Relaxed structures from a DFT study of randomly placed interstitial O atoms in CuAl2 (I4/mcm); 11.9 per 100 lattice sites

They can include metastable forms, forms that only their symmetry keeps from distorting, and reference structures, such as a clean host or a free molecule. Many lattices were held, and may come from another functional. Learned potentials proposed many of the starting structures, and made any amorphous part.

A periodic cell (140 Al, 70 Cu and 25 O atoms), relaxed in PBEsol with the lattice free:
235
Lattice="-12.4119 -6.1865 4.7487 -6.2145 12.4194 -4.7118 -3.0589 -9.2853 -11.7687" pbc="T T T"
Cu -9.377 3.197 -15.306
Al -8.28 -0.994 -14.111
Al -10.396 1.123 -14.146
O -15.49 0.052 -12.967
Cu -9.355 -3.099 -12.929
O -6.202 -3.081 -12.899
Cu -12.323 0.034 -12.931
Cu -9.292 3.067 -12.949
Al -4.026 -7.14 -11.754
Al -5.1 -4.167 -11.783
Al -17.546 -4.094 -11.765
Al -13.437 -2.002 -11.759
Al -7.264 -1.968 -11.786
Al -10.224 -0.919 -11.764
Al -8.362 0.957 -11.757
Al -14.431 1.074 -11.759
Al -10.328 5.167 -11.768
Al -14.42 -5.114 -11.744
Al -8.185 -5.098 -11.724
Al -11.298 -4.135 -11.713
Al -19.7 -1.959 -11.726
Al -16.536 -0.977 -11.725
Al -11.264 2.019 -11.735
Cu -9.201 -9.365 -10.578
Cu -18.532 -6.245 -10.555
Cu -12.423 -6.192 -10.567
O -9.203 -6.179 -10.558
Cu -6.083 -6.18 -10.581
O -18.598 -3.05 -10.602
Cu -15.502 -3.064 -10.551
O -12.378 -3.048 -10.577
Cu -9.181 -3.011 -10.571
Cu -12.391 0.029 -10.574
Cu -6.166 -0.031 -10.612
O -12.338 3.106 -10.578
Cu -9.24 3.15 -10.595
Al -10.313 -11.353 -9.45
Al -14.479 -7.191 -9.48
Al -16.544 1.063 -9.469
Al -13.416 -10.347 -9.362
Al -7.102 -10.222 -9.408
Al -11.346 -8.271 -9.379
Al -5.252 -8.341 -9.417
Al -17.554 -8.249 -9.389
Al -8.2 -7.247 -9.353
Al -16.49 -5.167 -9.447
Al -4.163 -5.067 -9.403
Al -13.402 -4.104 -9.369
Al -7.064 -3.984 -9.383
Al -5.207 -2.091 -9.382
Al -11.281 -2.002 -9.416
Al -8.15 -1.059 -9.401
Al -20.683 -0.981 -9.4
Al -14.472 -0.976 -9.392
Al -10.33 1.094 -9.372
Al -7.222 2.043 -9.423
Al -13.437 2.105 -9.378
Al -11.317 4.193 -9.388
Al -8.226 5.207 -9.415
Al -10.256 -5.165 -9.319
Al -19.649 -4.064 -9.34
Al -17.595 -2.045 -9.307
O -3.107 -6.173 -8.252
O -9.242 0.006 -8.276
Cu -12.453 -12.362 -8.199
Cu -15.397 -9.335 -8.222
Cu -9.264 -9.219 -8.224
O -15.45 -6.162 -8.177
Cu -12.284 -6.175 -8.227
Cu -6.256 -6.173 -8.222
Cu -18.657 -6.074 -8.222
Cu -9.273 -3.149 -8.211
Cu -15.489 -3.038 -8.216
Cu -12.384 0.037 -8.226
Cu -6.107 0.034 -8.234
Cu -18.611 0.099 -8.205
O -15.501 0.113 -8.186
Cu -9.262 3.145 -8.242
Cu -15.515 3.237 -8.242
Cu -6.105 6.247 -8.25
O -9.285 6.251 -8.197
Al -11.404 -10.242 -7.123
Al -13.409 -8.207 -7.08
Al -8.251 -5.128 -7.066
Al -14.396 -5.044 -7.051
Al -17.544 -4.093 -7.069
Al -5.147 -4.076 -7.064
Al -19.585 -2.063 -7.096
Al -4.033 -0.924 -7.116
Al -8.225 1.101 -7.058
Al -5.234 2.15 -7.054
Al -11.456 2.223 -7.087
Al -13.351 4.117 -7.051
Al -8.197 7.306 -7.063
Al -7.132 10.234 -7.076
Al -14.578 -11.456 -7.02
Al -7.209 -8.245 -7.019
Al -16.538 -7.2 -7.009
Al -10.306 -7.197 -7.044
Al -2.05 -5.163 -6.996
Al -11.477 -3.941 -7.05
Al -13.339 -2.061 -7.025
Al -7.223 -2.007 -7.042
Al -16.5 -0.963 -6.991
Al -10.35 -0.977 -7.033
Al -14.385 1.141 -7
Al -17.539 2.148 -7.029
Al -7.132 4.043 -7.031
Al -10.372 5.162 -7.02
Cu -9.299 -9.355 -5.878
Cu -15.573 -9.245 -5.865
Cu -6.09 -6.16 -5.881
Cu -12.463 -6.097 -5.877
Cu -3.037 -3.11 -5.887
Cu -15.409 -3.018 -5.859
Cu -9.362 -2.951 -5.865
Cu -18.586 0.061 -5.861
Cu -12.394 0.065 -5.854
Cu -6.229 0.136 -5.86
Cu -15.405 3.127 -5.878
Cu -9.304 3.112 -5.877
Cu -12.391 6.223 -5.879
Cu -6.287 6.198 -5.88
Cu -9.328 9.211 -5.884
Cu -12.385 -12.37 -5.844
O -12.454 -9.28 -5.84
O -9.295 -6.14 -5.812
O -18.565 -3.081 -5.811
O -6.158 -3.005 -5.822
Al -5.004 -1.907 -4.766
Al -13.489 -10.321 -4.665
Al -11.367 -8.261 -4.652
Al -8.223 -7.22 -4.677
Al -14.581 -7.097 -4.722
Al -16.449 -5.21 -4.681
Al -10.407 -5.082 -4.723
Al -4.102 -5.12 -4.697
Al -7.207 -4.105 -4.669
Al -17.505 -1.964 -4.69
Al -11.421 -2.021 -4.699
Al -8.244 -0.994 -4.685
Al -14.563 -0.878 -4.688
Al -2.119 -0.925 -4.689
Al -4.028 0.945 -4.703
Al -16.41 1.018 -4.661
Al -10.364 1.087 -4.747
Al -7.296 2.093 -4.689
Al -13.346 2.213 -4.653
Al -11.448 4.109 -4.659
Al -5.168 4.152 -4.73
Al -17.419 4.259 -4.712
Al -14.483 5.227 -4.722
Al -8.392 5.268 -4.733
Al -10.307 7.157 -4.721
Al -13.563 -4.221 -4.618
Al -19.583 2.146 -4.632
Al -7.383 8.173 -4.63
O -6.272 9.314 -3.553
Cu -15.464 -9.198 -3.497
Cu -12.365 -6.288 -3.518
Cu -6.231 -6.18 -3.541
Cu -9.247 -3.156 -3.531
Cu -15.589 -3.066 -3.497
O -12.443 -3.134 -3.549
Cu -3.06 -3.015 -3.533
Cu -6.137 -0.057 -3.507
O -9.326 0.02 -3.52
Cu -12.487 0.067 -3.488
Cu -15.521 3.112 -3.493
O -6.205 3.125 -3.536
Cu -3.102 3.104 -3.517
Cu -9.387 3.187 -3.502
Cu -12.404 6.197 -3.486
Cu -6.193 6.213 -3.517
Cu -9.433 9.327 -3.518
Al -7.128 -2.203 -2.375
Al -14.496 1.075 -2.359
Al -11.384 2.091 -2.387
Al -7.302 4.197 -2.374
Al -4.152 5.173 -2.382
Al -11.354 8.223 -2.36
Al -13.458 -8.184 -2.312
Al -10.187 -7.085 -2.341
Al -14.569 -5.26 -2.316
Al -8.291 -5.214 -2.324
Al -11.324 -4.112 -2.286
Al -5.251 -4.067 -2.346
Al -13.445 -2.079 -2.309
Al -4.255 -1.178 -2.268
Al -16.615 -1.081 -2.312
Al -10.323 -1.057 -2.323
Al -8.282 1.048 -2.325
Al -2.034 1.011 -2.325
Al -5.191 2.039 -2.341
Al -17.666 2.199 -2.328
Al -13.515 4.204 -2.348
Al -16.465 5.259 -2.313
Al -10.264 5.283 -2.327
Al -14.564 7.146 -2.332
Al -8.39 7.162 -2.285
Cu -12.377 -6.077 -1.161
Cu -9.285 -3.097 -1.162
O -3.129 -0.063 -1.189
O -15.533 -0.007 -1.176
Cu -6.304 0.005 -1.154
O -12.391 3.133 -1.187
Cu -3.16 3.078 -1.175
O -12.342 -9.215 -1.105
Cu -15.498 -3.15 -1.127
Cu -12.332 -0.076 -1.145
Cu -9.213 3.098 -1.142
Cu -15.588 3.173 -1.124
Cu -12.425 6.231 -1.122
Al -8.281 -1.085 -0.055
Al -10.283 0.988 -0.069
Al -10.184 -5.291 0.018
Al -13.493 -4.195 0.028
Al -7.19 -4.132 0.038
Al -5.317 -2.221 0.045
Al -11.381 -2.144 0
Al -2.046 -1.118 -0.043
Al -16.574 1.048 0.04
Al -4.126 1.015 0.043
Al -13.435 2.089 0.03
Al -7.212 2.058 0.031
Al -17.608 4.168 0.012
Al -14.509 -1.009 0.092
Cu -12.398 -6.312 1.203
O -12.415 -3.166 1.245
Cu -9.242 -3.182 1.209
Cu -12.489 0.049 1.193
O -9.321 -0.044 1.197
Al -11.278 -4.262 2.317
Al -13.435 -2.095 2.424
Cu -12.354 -6.202 3.568

A periodic cell (140 Al, 70 Cu and 25 O atoms), relaxed in PBEsol with the lattice free:
235
Lattice="-3.097 -3.109 -11.7754 -3.0988 -15.5139 2.3476 -15.524 3.1114 2.3641" pbc="T T T"
Cu -6.201 -6.266 -10.618
Cu -9.196 -3.196 -10.593
Cu -3.09 -3.219 -10.597
Al -11.378 -8.353 -9.489
Al -5.187 -8.341 -9.461
Al -7.185 -4.156 -9.474
Al -5.157 -2.107 -9.505
Al -8.341 -13.369 -9.397
Al -10.23 -11.484 -9.397
Al -7.277 -10.432 -9.426
Al -8.273 -7.266 -9.418
Al -10.363 -5.152 -9.446
Al -4.148 -5.198 -9.405
Al -11.383 -2.047 -9.363
Al -14.534 -1 -9.395
Al -13.47 -4.074 -9.343
O -12.35 -15.489 -8.252
Cu -9.322 -9.363 -8.262
Cu -6.204 -6.218 -8.267
Cu -12.518 -6.098 -8.252
Cu -3.078 -3.016 -8.255
Cu -9.269 -15.584 -8.235
O -6.201 -15.558 -8.248
Cu -6.181 -12.458 -8.245
Cu -12.466 -12.397 -8.223
O -6.193 -9.387 -8.219
Cu -15.626 -9.293 -8.245
O -12.472 -9.315 -8.194
Cu -18.664 -6.219 -8.237
O -9.362 -6.195 -8.243
Cu -15.56 -3.114 -8.226
Cu -9.392 -3.007 -8.242
O -6.211 -3.034 -8.245
Al -7.268 -14.453 -7.074
Al -16.521 -13.356 -7.143
Al -20.687 -11.367 -7.093
Al -14.483 -11.326 -7.063
Al -11.311 -10.402 -7.107
Al -5.108 -10.408 -7.081
Al -19.548 -8.394 -7.065
Al -7.244 -8.29 -7.067
Al -13.512 -8.205 -7.073
Al -10.39 -7.299 -7.081
Al -4.166 -7.272 -7.084
Al -16.461 -7.155 -7.065
Al -8.248 -5.152 -7.103
Al -11.331 -4.168 -7.064
Al -5.196 -4.137 -7.05
Al -13.402 -2.119 -7.099
Al -16.486 -1.009 -7.109
Al -11.343 -16.551 -7.042
Al -19.662 -14.495 -6.989
Al -13.426 -14.48 -7.041
Al -10.233 -13.344 -7.009
Al -8.354 -11.449 -7.032
Al -17.678 -10.232 -7.043
Al -14.593 -5.282 -7.041
Al -17.52 -4.238 -7.047
Al -7.26 -2.025 -7.041
Al -10.195 -0.899 -7.045
Cu -15.511 -15.576 -5.891
Cu -9.298 -15.415 -5.877
Cu -18.599 -12.459 -5.884
Cu -12.322 -12.395 -5.879
Cu -6.275 -12.393 -5.888
Cu -9.301 -9.285 -5.898
Cu -15.483 -9.233 -5.879
Cu -18.532 -6.314 -5.88
Cu -12.356 -6.283 -5.896
Cu -6.207 -6.223 -5.918
Cu -15.457 -3.169 -5.879
Cu -3.128 -3.188 -5.918
O -18.576 -3.137 -5.893
Cu -9.192 -3.13 -5.887
Cu -12.308 0.055 -5.893
O -15.475 -12.399 -5.829
O -12.326 -3.131 -5.85
O -15.453 0.041 -5.841
Al -7.229 -16.514 -4.78
Al -5.201 -14.493 -4.793
Al -19.643 -10.341 -4.774
Al -7.15 -10.221 -4.751
Al -5.183 -2.143 -4.791
Al -17.526 -14.479 -4.744
Al -11.438 -14.531 -4.711
Al -14.398 -13.487 -4.705
Al -8.261 -13.428 -4.68
Al -16.564 -11.332 -4.697
Al -4.114 -11.326 -4.669
Al -13.326 -10.242 -4.684
Al -11.43 -8.354 -4.709
Al -5.242 -8.355 -4.742
Al -17.522 -8.265 -4.702
Al -8.317 -7.166 -4.71
Al -10.202 -5.299 -4.694
Al -4.031 -5.303 -4.735
Al -16.568 -5.14 -4.671
Al -13.425 -4.179 -4.71
Al -7.219 -4.203 -4.734
Al -17.546 -2.043 -4.714
Al -11.318 -2.014 -4.718
Al -14.419 -1.067 -4.706
Al -8.284 -1.033 -4.703
Al -16.53 1.041 -4.651
Al -20.696 -13.41 -4.642
Al -10.421 -11.234 -4.648
Al -14.351 -7.305 -4.646
O -18.633 -9.301 -3.554
Cu -6.172 -6.282 -3.553
O -15.457 -6.176 -3.567
Cu -3.036 -3.118 -3.558
O -9.341 0.061 -3.574
Cu -9.346 -15.578 -3.52
O -6.171 -15.553 -3.527
Cu -18.623 -12.383 -3.536
Cu -12.471 -12.398 -3.516
Cu -6.105 -12.36 -3.542
O -9.32 -12.347 -3.526
Cu -15.448 -9.357 -3.515
Cu -3.061 -9.288 -3.548
Cu -9.287 -9.202 -3.521
Cu -12.311 -6.172 -3.521
Cu -18.671 -6.127 -3.541
Cu -9.379 -3.161 -3.53
O -6.183 -3.133 -3.495
Cu -15.516 -3.016 -3.539
Cu -12.498 0.012 -3.533
Al -4.135 -13.472 -2.455
Al -10.362 -13.417 -2.354
Al -14.547 -11.424 -2.368
Al -8.196 -11.259 -2.393
Al -5.296 -10.231 -2.356
Al -7.187 -8.33 -2.372
Al -10.403 -7.283 -2.368
Al -4.206 -7.32 -2.362
Al -8.277 -5.159 -2.354
Al -2.021 -5.132 -2.376
Al -5.104 -4.216 -2.399
Al -17.686 -4.011 -2.38
Al -11.504 -4.018 -2.357
Al -7.26 -2.055 -2.357
Al -4.154 -1.044 -2.393
Al -16.452 -0.932 -2.363
Al -14.553 0.982 -2.393
Al -5.127 -16.611 -2.319
Al -7.21 -14.499 -2.315
Al -13.554 -14.319 -2.268
Al -16.446 -13.325 -2.334
Al -17.556 -10.305 -2.292
Al -11.469 -10.24 -2.306
Al -13.334 -8.366 -2.333
Al -16.5 -7.188 -2.303
Al -14.453 -5.113 -2.324
Al -13.384 -2.133 -2.309
Al -10.397 -1.009 -2.349
Cu -9.234 -15.445 -1.18
Cu -6.318 -12.451 -1.194
O -3.209 -12.478 -1.174
Cu -18.554 -12.37 -1.188
Cu -9.358 -9.372 -1.157
Cu -15.519 -9.281 -1.154
Cu -3.177 -9.331 -1.198
Cu -12.506 -6.18 -1.154
O -9.346 -6.211 -1.195
Cu -6.244 -6.174 -1.195
O -3.138 -6.197 -1.248
Cu -15.523 -3.116 -1.179
Cu -3.153 -3.09 -1.199
Cu -9.353 -3.012 -1.174
Cu -12.43 -0.022 -1.159
Cu -6.302 0.02 -1.175
O -3.15 0.013 -1.173
Cu -12.4 -12.303 -1.146
Al -5.236 -14.507 -0.081
Al -11.376 -14.446 0.011
Al -14.619 -13.363 0.047
Al -8.398 -13.317 0.024
Al -10.255 -11.473 -0.002
Al -4.23 -11.325 -0.016
Al -13.522 -10.393 -0.007
Al -7.185 -10.282 0.006
Al -5.287 -8.374 -0.027
Al -17.652 -8.323 -0.02
Al -11.386 -8.288 -0.026
Al -14.505 -7.258 -0.013
Al -8.238 -7.273 0.021
Al -2.109 -7.223 0.008
Al -16.558 -5.179 -0.037
Al -10.329 -5.166 0.026
Al -4.158 -5.167 -0.003
Al -13.476 -4.144 0.038
Al -0.976 -4.062 -0.015
Al -7.133 -4.047 -0.035
Al -5.276 -2.187 -0.032
Al -11.347 -2.02 0.035
Al -8.247 -1.066 -0.003
Al -2.075 -1.074 0.004
Al -14.575 -0.954 -0.01
Al -16.481 0.942 0.04
Al -10.376 1.016 0.015
Al -13.561 1.993 0.013
Al -16.482 -11.489 0.051
Cu -18.656 -12.485 1.183
Cu -12.425 -12.528 1.207
Cu -6.203 -12.36 1.173
Cu -15.554 -9.393 1.204
O -12.381 -9.375 1.153
Cu -9.234 -9.317 1.199
Cu -3.082 -9.291 1.161
O -15.532 -6.218 1.219
Cu -12.329 -6.231 1.185
Cu -6.158 -6.216 1.158
Cu -9.205 -3.201 1.179
Cu -15.548 -3.061 1.177
O -12.399 -3.083 1.187
Cu -12.455 0.026 1.197
O -9.275 -0.006 1.195
Al -4.124 -13.413 2.257
Al -14.495 -11.391 2.322
Al -16.629 -7.27 2.323
Al -10.318 -7.243 2.297
Al -13.538 -2.002 2.311
Al -7.252 -14.467 2.37
Al -10.33 -13.439 2.369
Al -8.137 -11.259 2.41
Al -11.336 -10.365 2.367
Al -17.627 -10.331 2.377
Al -13.42 -8.301 2.397
Al -14.508 -5.137 2.394
Al -11.385 -4.128 2.375
Al -14.608 0.933 2.366
O -15.594 -12.363 3.486
Cu -18.674 -12.34 3.537
Cu -12.427 -12.318 3.544
Cu -15.54 -9.195 3.542

A periodic cell (140 Al, 70 Cu and 25 O atoms), relaxed in PBEsol with the lattice free:
235
Lattice="12.4161 -6.2108 -0.0013 -3.0987 -9.3013 11.7947 -3.0964 -9.3051 -11.7973" pbc="T T T"
O 3.14 -12.384 -10.564
Cu -3.088 -9.307 -10.625
Al 4.22 -13.516 -9.476
Al 2.015 -11.306 -9.471
Al 7.187 -14.564 -9.397
Al -0.933 -10.25 -9.436
Cu 3.111 -15.492 -8.253
Cu 6.208 -12.421 -8.263
Cu 3.136 -9.411 -8.263
Cu -3.099 -9.336 -8.254
Cu 0.016 -12.415 -8.247
Al 7.258 -16.526 -7.067
Al -0.996 -14.487 -7.096
Al 8.372 -13.357 -7.14
Al -2.042 -11.363 -7.112
Al 4.097 -11.447 -7.088
Al 7.33 -10.399 -7.054
Al 5.087 -14.352 -7.023
Al 2.206 -13.326 -7.049
Al 1.116 -10.396 -7.042
Al -1.105 -8.191 -7.047
O 0.061 -9.219 -5.966
Cu 6.218 -18.662 -5.898
O 0.033 -15.508 -5.875
Cu 3.108 -15.484 -5.893
O 6.212 -15.441 -5.915
O -3.102 -12.39 -5.922
Cu 0.066 -12.388 -5.888
Cu 6.234 -12.36 -5.895
Cu 3.145 -9.264 -5.897
O 6.266 -9.288 -5.927
Cu -3.076 -9.241 -5.895
Cu 0.023 -6.078 -5.905
Al 7.285 -20.649 -4.805
Al 5.167 -16.522 -4.751
Al 7.323 -14.376 -4.783
Al 2.127 -17.592 -4.727
Al 8.313 -17.549 -4.687
Al -1.006 -16.534 -4.682
Al 1.103 -14.423 -4.7
Al -2.041 -13.396 -4.72
Al 4.066 -13.338 -4.674
Al 2.193 -11.451 -4.719
Al 8.36 -11.491 -4.724
Al 5.153 -10.363 -4.698
Al -0.971 -10.273 -4.722
Al 7.265 -8.27 -4.713
Al 1.1 -8.229 -4.688
Al 4.035 -7.167 -4.737
Al -2.163 -7.128 -4.729
Al -1.092 -4.21 -4.739
Cu -2.977 -15.461 -3.553
Cu 6.239 -18.51 -3.546
Cu 3.103 -15.481 -3.531
Cu 9.297 -15.529 -3.542
Cu 0.01 -12.409 -3.533
Cu 6.18 -12.425 -3.53
Cu 9.207 -9.419 -3.537
Cu 3.09 -9.328 -3.526
Cu -0.018 -6.336 -3.527
Cu 6.127 -6.313 -3.531
Al 2.088 -19.598 -2.434
Al -2.175 -17.702 -2.386
Al 4.142 -17.549 -2.396
Al -5.137 -16.597 -2.353
Al 1.067 -16.532 -2.387
Al 7.102 -16.41 -2.355
Al -0.987 -14.483 -2.375
Al 5.221 -14.546 -2.395
Al -4.119 -13.437 -2.441
Al -2.091 -11.395 -2.41
Al 10.363 -11.396 -2.379
Al 1.064 -10.376 -2.398
Al 7.162 -10.347 -2.416
Al -1.029 -8.337 -2.433
Al 5.106 -8.254 -2.383
Al 1.119 -4.216 -2.399
Al 5.221 -20.733 -2.321
Al 8.203 -13.492 -2.35
Al 2.182 -13.335 -2.298
Al 4.027 -11.454 -2.308
Al 11.43 -8.295 -2.327
Al 8.233 -7.256 -2.342
Al 2.177 -7.138 -2.327
Al 4.036 -5.266 -2.33
Cu 3.122 -21.816 -1.19
Cu -0.044 -18.727 -1.197
Cu 6.2 -18.656 -1.194
Cu -3.191 -15.591 -1.199
O -0.008 -15.566 -1.155
Cu 3.165 -15.474 -1.164
Cu 9.255 -15.513 -1.187
O -3.147 -12.433 -1.179
Cu 0.048 -12.42 -1.171
Cu 6.135 -12.447 -1.168
O 9.302 -12.392 -1.172
O 0.036 -9.278 -1.155
Cu 3.112 -9.262 -1.156
O 6.216 -9.251 -1.15
Cu 9.404 -9.215 -1.196
Cu 0.075 -6.086 -1.164
Cu 6.212 -6.093 -1.172
Cu 3.084 -3.115 -1.178
O 3.127 -18.667 -1.142
Al 7.234 -20.728 -0.068
Al 5.171 -22.798 0.028
Al 1.068 -20.685 -0.013
Al 4.181 -19.707 0.029
Al -2.158 -19.559 0.009
Al -4.034 -17.692 -0.012
Al 2.049 -17.587 -0.013
Al 8.247 -17.554 -0.03
Al -1.112 -16.641 -0.035
Al 5.152 -16.594 0.017
Al 1.018 -14.48 0.001
Al 7.292 -14.431 0.033
Al -2.076 -13.467 -0.009
Al 4.143 -13.461 -0.017
Al 1.999 -11.307 0.038
Al 8.245 -11.314 -0.003
Al -1.048 -10.365 -0.044
Al 5.149 -10.346 -0.019
Al 1.079 -8.208 -0.005
Al 7.308 -8.216 0.03
Al -2.044 -7.262 -0.006
Al 4.217 -7.261 0.045
Al 10.283 -7.13 -0.009
Al 8.395 -5.272 0.005
Al 2.057 -5.116 0.039
Al -1.063 -4.129 -0.007
Al 5.179 -4.1 -0.011
Al 1.073 -2.019 -0.002
Cu 3.136 -21.695 1.164
O 6.279 -21.732 1.231
Cu 6.26 -18.628 1.165
Cu 0.036 -18.508 1.165
Cu 3.025 -15.578 1.178
Cu -2.975 -15.466 1.163
O 6.233 -15.517 1.172
Cu -0.113 -12.423 1.177
O 3.062 -12.401 1.167
Cu 6.271 -12.345 1.173
Cu -3.006 -9.327 1.162
Cu 3.097 -9.304 1.198
Cu 9.234 -9.325 1.167
Cu -0.079 -6.271 1.182
Cu 6.279 -6.275 1.185
O 3.106 -6.224 1.158
O -0.055 -3.071 1.159
Cu 3.096 -3.061 1.187
Al -5.062 -16.65 2.316
Al 10.227 -11.474 2.324
Al -2.059 -11.339 2.33
Al 4.187 -11.324 2.344
Al 11.314 -8.226 2.347
Al 5.17 -20.68 2.377
Al 2.18 -19.565 2.379
Al -2.142 -17.688 2.373
Al 4.048 -17.694 2.385
Al 1.108 -16.614 2.388
Al 7.28 -16.552 2.377
Al -0.998 -14.485 2.381
Al 5.19 -14.439 2.384
Al -4.132 -13.472 2.356
Al 2.074 -13.456 2.385
Al 8.377 -13.346 2.358
Al 7.191 -10.268 2.405
Al 0.944 -10.193 2.41
Al 5.318 -8.394 2.375
Al -0.947 -8.326 2.408
Al 2.052 -7.233 2.417
Al 8.385 -7.156 2.39
Al 4.133 -5.187 2.42
Al 0.988 -4.071 2.396
Cu 6.147 -18.611 3.531
Cu -3.142 -15.58 3.524
Cu 3.219 -15.525 3.533
Cu 9.322 -15.429 3.528
O -3.121 -12.387 3.537
Cu 6.231 -12.385 3.543
Cu 0.079 -12.329 3.528
Cu 9.323 -9.29 3.544
Cu 0.017 -6.155 3.54
O 0.063 -15.539 3.584
Cu 3.135 -9.258 3.554
Al -1.037 -4.131 4.638
Al 7.15 -20.786 4.676
Al 2.09 -17.543 4.743
Al 8.249 -17.53 4.721
Al -1.065 -16.584 4.684
Al 5.309 -16.427 4.686
Al 7.169 -14.545 4.669
Al 1.127 -14.425 4.719
Al -2.057 -13.421 4.734
Al 4.078 -13.348 4.7
Al 2.189 -11.469 4.677
Al 8.369 -11.48 4.71
Al -1.096 -10.377 4.677
Al 5.119 -10.426 4.709
Al 1.018 -8.29 4.746
Al 7.239 -8.266 4.692
Al 4.152 -7.224 4.682
Al -2.168 -7.139 4.708
O 6.214 -9.392 5.848
Cu 6.317 -18.599 5.897
Cu 9.2 -15.54 5.891
Cu 3.142 -15.425 5.901
Cu -0.014 -12.515 5.886
Cu 6.2 -12.538 5.915
O -0.075 -9.391 5.916
Cu 3.089 -9.388 5.91
Cu -0.051 -6.22 5.895
Al 8.275 -13.453 7.039
Al 1.069 -10.4 7.048
Al 7.25 -16.603 7.114
Al -0.941 -14.608 7.068
Al 5.112 -14.449 7.103
Al 1.982 -13.54 7.147
Al -2.089 -11.423 7.078
Al 4.135 -11.387 7.062
Al 7.278 -10.354 7.088
Al -1.066 -8.233 7.054
Cu -0.014 -12.404 8.243
O 3.053 -12.385 8.235
O 9.377 -12.375 8.199
Cu -3.033 -9.326 8.233
O 6.181 -15.523 8.265
O -3.115 -12.498 8.263
Cu 6.209 -12.309 8.265
Cu 3.137 -9.201 8.251
Al 7.293 -14.466 9.413
Al -0.94 -10.275 9.387
Al 4.098 -13.387 9.5
Al 1.997 -11.348 9.474
Cu -3.108 -9.328 10.599
